Relaxed structures from a DFT study of one Co atom on free-standing monolayer GaSe with one Se vacancy in the upper face

They can include metastable forms and reference structures, such as a clean host or a free molecule. Learned potentials proposed many of the starting structures, and made any amorphous part.

A slab (CoGa32Se31, net moment 1 μB), relaxed in r2SCAN+rVV10:
64
Lattice="15.0029 0 0 -7.5014 12.9929 0 0 0 19" pbc="T T F"
Se -7.468 12.95 6.889
Se -5.6 9.708 7.03
Se 5.574 9.709 7.03
Se 7.521 0.003 7.144
Se 5.633 3.24 7.107
Se 9.401 3.238 7.139
Se 1.831 3.252 7.148
Se -0.021 6.477 7.147
Se 3.723 6.484 7.109
Se 7.502 6.477 7.095
Se -1.876 9.734 7.104
Se 1.849 9.731 7.1
Se -3.726 12.992 7.068
Se 3.773 12.973 7.114
Se 13.154 3.189 7.233
Se 11.263 6.463 7.16
Ga 7.49 10.813 8.106
Ga 1.835 1.012 8.173
Ga 3.741 4.312 8.231
Ga 5.621 7.574 8.231
Ga -3.763 10.823 8.225
Ga 13.228 0.942 8.29
Ga 5.623 1.075 8.27
Ga 9.421 1.067 8.292
Ga 7.512 4.322 8.271
Ga 11.27 4.298 8.318
Ga -1.88 7.588 8.299
Ga 1.855 7.581 8.278
Ga 9.366 7.584 8.253
Ga -0.009 10.817 8.276
Ga 3.736 10.803 8.256
Ga -0.011 4.34 8.361
Ga 1.663 1.033 10.62
Ga 7.336 10.985 10.562
Ga 13.722 0.48 10.655
Ga 5.592 1.093 10.702
Ga 9.491 1.074 10.72
Ga 7.516 4.325 10.704
Ga 3.8 4.356 10.652
Ga 11.218 4.354 10.744
Ga -1.907 7.632 10.732
Ga 1.856 7.616 10.711
Ga 5.627 7.587 10.662
Ga 9.317 7.661 10.683
Ga -0.028 10.842 10.708
Ga 3.73 10.831 10.692
Ga -3.818 10.869 10.654
Ga -0.054 4.446 10.803
Se 3.61 0.04 11.799
Se 7.516 0.022 11.838
Co -0.059 2.179 11.849
Se 3.745 6.506 11.835
Se 7.487 6.507 11.841
Se 5.619 9.744 11.815
Se 9.231 9.894 11.761
Se 3.946 12.987 11.794
Se 9.369 3.237 11.894
Se 5.624 3.259 11.86
Se -0.016 6.595 11.929
Se 11.193 6.567 11.858
Se -1.947 9.81 11.858
Se 1.854 9.773 11.871
Se 1.967 3.316 11.991
Se 13.032 3.393 12.111

A slab (CoGa32Se31, net moment 3 μB), relaxed in r2SCAN+rVV10:
64
Lattice="15.0029 0 0 -7.5014 12.9929 0 0 0 19" pbc="T T F"
Se 7.392 12.731 6.815
Se 1.844 3.508 7.083
Se -1.889 3.382 7.243
Co 0.091 1.929 7.336
Se -0.035 6.621 7.342
Se 3.71 0.024 7.393
Se 7.477 0.016 7.424
Se 11.233 0.017 7.356
Se 5.613 3.243 7.403
Se 9.361 3.257 7.393
Se 3.745 6.496 7.418
Se 7.485 6.497 7.389
Se 11.232 6.499 7.411
Se -5.62 9.734 7.408
Se 5.604 9.719 7.407
Se -1.903 9.79 7.378
Se 1.864 9.781 7.362
Ga 13.202 1.001 8.417
Ga 0.02 4.441 8.443
Ga 1.765 0.951 8.539
Ga 9.378 1.094 8.55
Ga 3.688 4.292 8.519
Ga -1.901 7.63 8.541
Ga 1.86 7.62 8.526
Ga 3.733 10.84 8.532
Ga 7.49 10.906 8.463
Ga 5.586 1.088 8.572
Ga 7.482 4.343 8.556
Ga 11.233 4.328 8.56
Ga 5.619 7.572 8.566
Ga 9.35 7.579 8.56
Ga -3.759 10.85 8.562
Ga -0.013 10.83 8.552
Ga 13.311 0.884 10.884
Ga 0.009 4.31 10.875
Ga 7.484 11.248 10.911
Ga 1.665 0.831 11.001
Ga 5.575 1.079 11.004
Ga 9.404 1.089 10.979
Ga 3.695 4.263 10.955
Ga 7.488 4.35 10.991
Ga 11.266 4.287 10.986
Ga -1.883 7.584 10.97
Ga 1.854 7.585 10.957
Ga 5.645 7.619 10.989
Ga 9.329 7.625 10.988
Ga -3.751 10.838 10.994
Ga -0.009 10.814 10.988
Ga 3.734 10.83 10.962
Se 13.197 3.112 12.009
Se 7.5 0.002 12.127
Se 11.335 0.004 12.102
Se 1.788 3.102 12.05
Se 9.374 3.249 12.144
Se 5.597 3.255 12.135
Se -0.01 6.455 12.096
Se 3.728 6.475 12.088
Se 11.241 6.493 12.113
Se 1.875 9.739 12.143
Se 5.692 9.869 12.055
Se 9.276 9.875 12.057
Se 7.489 6.513 12.173
Se -1.886 9.736 12.156
Se -3.816 12.977 12.185

A slab (CoGa32Se31, net moment 3 μB), relaxed in r2SCAN+rVV10:
64
Lattice="15.0029 0 0 -7.5014 12.9929 0 0 0 19" pbc="T T F"
Co 13.191 1.047 6.746
Se -7.327 12.891 6.986
Se -1.901 3.378 7.275
Se 3.626 12.95 7.276
Se 7.486 -0.001 7.446
Se 1.866 3.24 7.405
Se 5.615 3.244 7.415
Se 9.347 3.265 7.434
Se -3.758 6.509 7.445
Se 0.012 6.491 7.413
Se 3.761 6.49 7.433
Se 7.499 6.507 7.415
Se -5.596 9.728 7.417
Se -1.848 9.729 7.397
Se 1.886 9.736 7.413
Se 5.628 9.755 7.404
Se -3.722 12.974 7.417
Ga 1.786 1.014 8.46
Ga 7.516 10.937 8.459
Ga 5.604 1.086 8.593
Ga 9.352 1.103 8.584
Ga 0.006 4.323 8.562
Ga 3.739 4.315 8.58
Ga 11.221 4.342 8.584
Ga 7.46 4.354 8.588
Ga -1.856 7.581 8.581
Ga 1.883 7.575 8.576
Ga 5.633 7.596 8.58
Ga 9.363 7.595 8.592
Ga -3.715 10.806 8.578
Ga 0.008 10.809 8.581
Ga 3.76 10.826 8.562
Ga 12.645 1.362 8.97
Ga 1.58 0.717 10.915
Ga 7.672 11.261 10.915
Ga 5.581 1.079 11.016
Ga 9.424 1.078 11.03
Ga -0.027 4.269 11.004
Ga 3.704 4.258 11.012
Ga 11.279 4.292 11.03
Ga 7.464 4.352 11.021
Ga -1.846 7.563 11.013
Ga 1.894 7.569 11.001
Ga 9.357 7.619 11.016
Ga 5.666 7.654 11.012
Ga -3.696 10.796 11.011
Ga 0.029 10.809 11.013
Ga 3.791 10.881 11.004
Ga 13.37 0.945 11.285
Se 1.788 3.018 12.039
Se 5.782 9.934 12.039
Se 0.031 6.45 12.147
Se -3.749 6.503 12.144
Se 3.767 6.486 12.139
Se 1.932 9.741 12.147
Se -5.641 9.821 12.116
Se -3.826 12.967 12.116
Se -0.005 12.988 12.144
Se 5.601 3.238 12.187
Se 9.361 3.257 12.15
Se 7.497 6.522 12.186
Se -1.828 9.717 12.187
Se -1.866 3.249 12.254
Se 3.757 12.984 12.253

A slab (CoGa32Se31, net moment 3 μB), relaxed in r2SCAN+rVV10:
64
Lattice="15.0029 0 0 -7.5014 12.9929 0 0 0 19" pbc="T T F"
Se 0.277 0.045 6.815
Se 3.533 12.849 7.084
Se 5.508 9.681 7.246
Se 1.776 9.665 7.345
Co 5.778 12.125 7.335
Se 3.776 0.008 7.412
Se 7.497 0.009 7.422
Se 5.626 3.247 7.393
Se 13.119 3.215 7.393
Se 1.873 3.274 7.41
Se 9.38 3.252 7.405
Se -0.034 6.464 7.38
Se 3.75 6.491 7.414
Se 7.493 6.492 7.396
Se 11.243 6.481 7.425
Se -1.91 9.731 7.365
Se 9.364 9.732 7.358
Ga 3.636 10.805 8.445
Ga 7.526 10.945 8.416
Ga 1.803 1.048 8.463
Ga 9.434 1.061 8.521
Ga 13.28 1.067 8.543
Ga 1.836 7.545 8.544
Ga -3.763 10.819 8.535
Ga -0.037 10.807 8.529
Ga 5.628 1.094 8.57
Ga -0.024 4.326 8.563
Ga 3.756 4.322 8.563
Ga 7.493 4.322 8.559
Ga 11.26 4.307 8.573
Ga -1.88 7.581 8.555
Ga 5.629 7.578 8.562
Ga 9.359 7.588 8.552
Ga 1.509 0.875 10.912
Ga 3.756 10.86 10.877
Ga 7.571 11.09 10.883
Ga 13.45 1.036 11.003
Ga 5.575 1.093 10.992
Ga 9.459 1.081 10.958
Ga -0.016 4.34 10.996
Ga 3.727 4.28 10.991
Ga 7.485 4.323 10.994
Ga 11.274 4.301 11.005
Ga -1.868 7.592 10.99
Ga 1.867 7.584 10.973
Ga 5.648 7.625 10.987
Ga 9.351 7.612 10.982
Ga -3.754 10.826 10.965
Ga -0.002 10.82 10.96
Se 5.7 9.885 12.011
Se 3.599 0.009 12.056
Se 7.524 0.005 12.09
Se 11.418 0.01 12.053
Se 1.805 3.112 12.06
Se 9.379 3.233 12.137
Se 3.751 6.502 12.116
Se 7.494 6.507 12.146
Se 11.244 6.507 12.13
Se -1.88 9.761 12.146
Se 1.908 9.77 12.098
Se 9.324 9.827 12.105
Se -1.835 3.213 12.185
Se 5.611 3.243 12.175
Se 0.005 6.506 12.159

A slab (CoGa32Se31, net moment 3 μB), relaxed in r2SCAN+rVV10:
64
Lattice="15.0029 0 0 -7.5014 12.9929 0 0 0 19" pbc="T T F"
Se -0.001 0.001 6.935
Se 3.76 -0.001 7.281
Se 7.5 0.005 7.32
Se -1.882 3.257 7.281
Se 1.878 3.258 7.283
Se 5.627 3.25 7.305
Se 9.372 3.251 7.306
Se -0.001 6.495 7.297
Se 3.754 6.495 7.321
Se 7.5 6.493 7.305
Se 11.248 6.495 7.321
Se -1.878 9.745 7.297
Se 1.874 9.745 7.296
Se 5.618 9.735 7.28
Se 9.38 9.736 7.28
Se 3.739 12.992 7.279
Ga 1.796 1.037 8.316
Ga 13.204 1.036 8.317
Ga 7.498 10.919 8.315
Ga -3.759 10.83 8.449
Ga 5.615 1.089 8.465
Ga 9.385 1.087 8.464
Ga -0.003 4.323 8.452
Ga 3.748 4.321 8.466
Ga 7.499 4.331 8.468
Ga 11.252 4.322 8.465
Ga -1.869 7.583 8.461
Ga 1.868 7.582 8.46
Ga 5.634 7.585 8.465
Ga 9.366 7.585 8.465
Ga -0.002 10.821 8.459
Ga 3.755 10.831 8.45
Co 15.001 0 9.608
Ga 1.645 0.951 10.888
Ga 13.356 0.951 10.889
Ga 5.593 1.091 10.895
Ga 9.408 1.09 10.895
Ga -0.002 4.307 10.88
Ga 3.74 4.3 10.896
Ga 7.499 4.331 10.902
Ga 11.26 4.299 10.895
Ga -1.872 7.583 10.892
Ga 1.869 7.583 10.891
Ga 5.648 7.604 10.896
Ga 9.351 7.604 10.895
Ga -3.776 10.84 10.877
Ga -0.003 10.822 10.889
Ga 3.77 10.841 10.878
Ga 7.5 11.093 10.888
Se 3.653 0.018 12.007
Se 7.5 0.004 12.033
Se 11.346 0.018 12.008
Se 1.841 3.157 12.008
Se 13.158 3.157 12.009
Se -0.001 6.479 12.044
Se 3.752 6.496 12.033
Se 11.247 6.496 12.033
Se -1.893 9.755 12.043
Se 1.889 9.754 12.042
Se 5.687 9.819 12.007
Se 9.311 9.819 12.008
Se 5.621 3.247 12.065
Se 9.378 3.247 12.063
Se 7.5 6.5 12.065

A slab (CoGa32Se31, net moment 3 μB), relaxed in r2SCAN+rVV10:
64
Lattice="15.0029 0 0 -7.5014 12.9929 0 0 0 19" pbc="T T F"
Se 14.895 0.17 6.86
Se -5.385 9.542 6.931
Se 3.841 0.028 7.205
Se 5.636 3.244 7.345
Se 9.38 3.245 7.344
Se 1.881 3.27 7.299
Se 0.015 6.498 7.309
Se 7.489 6.489 7.348
Se -1.8 9.737 7.289
Se 1.904 9.743 7.332
Se 5.651 9.76 7.347
Co -5.779 11.796 7.331
Se 7.514 0.01 7.363
Se 13.119 3.244 7.354
Se 3.766 6.507 7.368
Se 11.254 6.461 7.368
Se 3.75 12.982 7.366
Ga 13.205 1.036 8.443
Ga 1.776 1.062 8.353
Ga 9.372 7.635 8.444
Ga -3.732 10.758 8.382
Ga 5.646 1.094 8.525
Ga 9.393 1.092 8.515
Ga 0.002 4.342 8.475
Ga 3.751 4.32 8.491
Ga 7.513 4.329 8.507
Ga 11.253 4.309 8.518
Ga -1.858 7.581 8.466
Ga 1.871 7.583 8.499
Ga 5.643 7.598 8.52
Ga 0.027 10.819 8.491
Ga 3.758 10.813 8.517
Ga 7.423 10.974 8.5
Ga 1.592 1.006 10.814
Ga -3.796 10.819 10.82
Ga 13.492 0.891 10.887
Ga 5.573 1.083 10.946
Ga 9.433 1.089 10.945
Ga -0.007 4.341 10.906
Ga 3.73 4.296 10.92
Ga 7.513 4.321 10.941
Ga 11.269 4.28 10.94
Ga -1.876 7.595 10.898
Ga 1.855 7.587 10.934
Ga 9.333 7.653 10.884
Ga -0.012 10.825 10.92
Ga 3.746 10.814 10.949
Ga 5.635 7.613 10.952
Ga 7.372 11.123 10.958
Se 3.577 -0.001 11.948
Se 11.408 0.011 12.02
Se 13.194 3.131 12.024
Se 1.822 3.161 12.03
Se 11.231 6.519 12.024
Se -1.927 9.769 12.044
Se 9.277 9.878 11.998
Se 7.495 0.001 12.071
Se 5.612 3.245 12.096
Se 9.387 3.241 12.125
Se -0.021 6.497 12.086
Se 3.738 6.486 12.074
Se 7.513 6.51 12.076
Se 1.855 9.75 12.105
Se 5.626 9.793 12.14

A slab (CoGa32Se31, net moment 3 μB), relaxed in r2SCAN+rVV10:
64
Lattice="15.0029 0 0 -7.5014 12.9929 0 0 0 19" pbc="T T F"
Se 1.89 3.291 7.037
Se 13.101 3.291 7.038
Se -0.006 0.042 7.127
Se 5.627 3.239 7.133
Se 9.364 3.239 7.133
Se -0.006 6.492 7.128
Se 3.771 6.512 7.15
Se 11.221 6.512 7.15
Se -1.888 9.721 7.138
Se 1.877 9.721 7.138
Se -3.717 12.946 7.065
Se 3.706 12.946 7.065
Se -0.006 12.967 7.117
Se 7.496 6.507 7.178
Se 5.661 9.77 7.245
Se 9.33 9.77 7.245
Ga 1.948 1.129 8.183
Ga 13.044 1.128 8.183
Ga -0.006 4.304 8.231
Ga 5.62 1.057 8.264
Ga 9.372 1.057 8.264
Ga 3.744 4.33 8.27
Ga 7.496 4.326 8.301
Ga 11.247 4.33 8.271
Ga -1.885 7.561 8.297
Ga 1.873 7.561 8.298
Ga -3.746 10.821 8.312
Ga -0.006 10.803 8.284
Ga 3.734 10.82 8.313
Ga 5.628 7.579 8.358
Ga 9.363 7.579 8.358
Ga 7.496 10.938 8.446
Ga 1.99 1.018 10.625
Ga 13.001 1.017 10.625
Ga 5.631 1.05 10.698
Ga 9.36 1.05 10.698
Ga -0.006 4.245 10.665
Ga 3.728 4.278 10.706
Ga 7.496 4.316 10.731
Ga 11.263 4.278 10.706
Ga -1.874 7.532 10.728
Ga 1.862 7.532 10.728
Co 7.495 10.197 10.75
Ga -3.732 10.79 10.745
Ga -0.006 10.784 10.715
Ga 3.72 10.789 10.746
Ga 7.496 12.487 10.691
Ga 5.608 7.552 10.791
Ga 9.383 7.552 10.791
Se 1.848 3.137 11.836
Se 13.144 3.137 11.836
Se 5.614 3.211 11.861
Se 9.377 3.211 11.861
Se -0.006 6.402 11.853
Se 3.72 6.427 11.897
Se 11.272 6.427 11.898
Se 7.496 6.458 11.932
Se -1.854 9.695 11.892
Se 1.842 9.695 11.892
Se -3.725 12.962 11.897
Se -0.006 12.957 11.865
Se 3.713 12.962 11.898
Se -5.557 9.725 11.962
Se 5.544 9.724 11.963

A slab (CoGa32Se31, net moment 3 μB), relaxed in r2SCAN+rVV10:
64
Lattice="15.0029 0 0 -7.5014 12.9929 0 0 0 19" pbc="T T F"
Se -0.002 0.001 7.095
Se -1.877 3.26 7.132
Se 1.873 3.26 7.131
Se -5.618 9.74 7.131
Se 1.871 9.744 7.15
Se 5.615 9.74 7.13
Se -3.743 12.988 7.131
Se 3.74 12.988 7.131
Se 7.5 0.003 7.163
Se 5.624 3.249 7.159
Se 9.375 3.249 7.158
Se -0.002 6.499 7.15
Se 3.751 6.496 7.163
Se 7.5 6.497 7.158
Se 11.249 6.496 7.164
Se -1.875 9.744 7.151
Ga 1.87 1.081 8.271
Ga 5.616 1.081 8.312
Ga 9.384 1.081 8.311
Ga 13.13 1.081 8.271
Ga -0.002 4.33 8.301
Ga 3.742 4.325 8.312
Ga 7.5 4.332 8.316
Ga 11.256 4.325 8.312
Ga -1.875 7.581 8.312
Ga 1.872 7.581 8.311
Ga 5.627 7.589 8.311
Ga 9.373 7.588 8.312
Ga -3.754 10.828 8.301
Ga -0.002 10.826 8.311
Ga 3.75 10.828 8.3
Ga 7.499 10.832 8.27
Ga 1.821 1.052 10.71
Ga 5.612 1.083 10.744
Ga 9.387 1.083 10.744
Ga 13.179 1.052 10.711
Ga -0.002 4.329 10.734
Ga 3.742 4.321 10.744
Ga 7.5 4.332 10.748
Ga 11.256 4.321 10.745
Ga -1.874 7.581 10.743
Ga 1.871 7.581 10.742
Ga 5.63 7.59 10.744
Ga 9.37 7.59 10.745
Ga -3.755 10.829 10.734
Ga -0.002 10.825 10.742
Ga 3.751 10.829 10.733
Ga 7.5 10.888 10.709
Co 7.5 12.991 11.776
Se 7.5 0 11.897
Se -1.859 3.225 11.895
Se 1.855 3.225 11.896
Se 5.621 3.247 11.905
Se 9.378 3.247 11.905
Se -3.752 6.497 11.898
Se -0.002 6.492 11.899
Se 3.749 6.497 11.896
Se 7.5 6.501 11.905
Se -1.882 9.748 11.899
Se 1.878 9.748 11.898
Se -5.639 9.773 11.895
Se 5.635 9.772 11.895
Se -3.782 12.989 11.896
Se 3.778 12.989 11.895

A slab (CoGa32Se31, net moment 3 μB), relaxed in r2SCAN+rVV10:
64
Lattice="15.0029 0 0 -7.5014 12.9929 0 0 0 19" pbc="T T F"
Se -0.071 0.145 6.964
Se 11.156 0.015 7.137
Se -1.918 3.345 7.105
Se 7.447 0.016 7.233
Se 1.884 3.286 7.211
Se 5.612 3.28 7.237
Se 9.337 3.298 7.223
Se -0.003 6.527 7.219
Se 1.84 9.758 7.215
Se 5.564 9.804 7.203
Se -3.748 12.987 7.216
Se -3.769 6.537 7.254
Se 3.772 6.548 7.281
Se 7.495 6.554 7.268
Se -1.902 9.755 7.29
Se -5.652 9.796 7.431
Ga 13.044 1.165 8.225
Ga 1.808 1.072 8.285
Ga -0.031 4.342 8.334
Ga 7.28 11.107 8.285
Ga 5.592 1.118 8.398
Ga 9.333 1.117 8.352
Ga 11.244 4.348 8.366
Ga 3.742 4.361 8.403
Ga 7.474 4.375 8.405
Ga -1.873 7.572 8.418
Ga 1.86 7.608 8.401
Ga 5.64 7.664 8.437
Ga -0.003 10.847 8.403
Ga 3.682 10.883 8.384
Ga 9.374 7.558 8.478
Ga -3.69 10.903 8.486
Co -5.967 10.633 9.814
Ga 1.767 0.784 10.749
Ga 13.121 0.883 10.661
Ga 5.596 1.107 10.832
Ga 9.329 1.115 10.781
Ga -0.005 4.24 10.761
Ga 3.734 4.311 10.831
Ga 11.292 4.251 10.801
Ga 7.478 4.388 10.838
Ga -1.835 7.515 10.848
Ga 1.882 7.572 10.83
Ga 0.042 10.824 10.832
Ga 3.74 10.857 10.826
Ga 7.207 11.875 10.799
Ga 9.428 7.564 10.915
Ga 5.695 7.756 10.868
Ga -3.64 10.823 10.987
Se 11.192 0.043 11.933
Se 1.828 3.061 11.859
Se 13.174 3.055 11.882
Se 5.731 10.006 11.926
Se 3.74 0.02 12.036
Se 7.478 0.01 11.967
Se 5.618 3.267 11.998
Se 9.36 3.268 11.956
Se -3.689 6.406 12.005
Se 0.037 6.4 11.967
Se 3.787 6.533 11.954
Se 7.497 6.544 12.028
Se -5.579 9.747 12.017
Se -1.78 9.688 12.024
Se 1.897 9.735 11.997
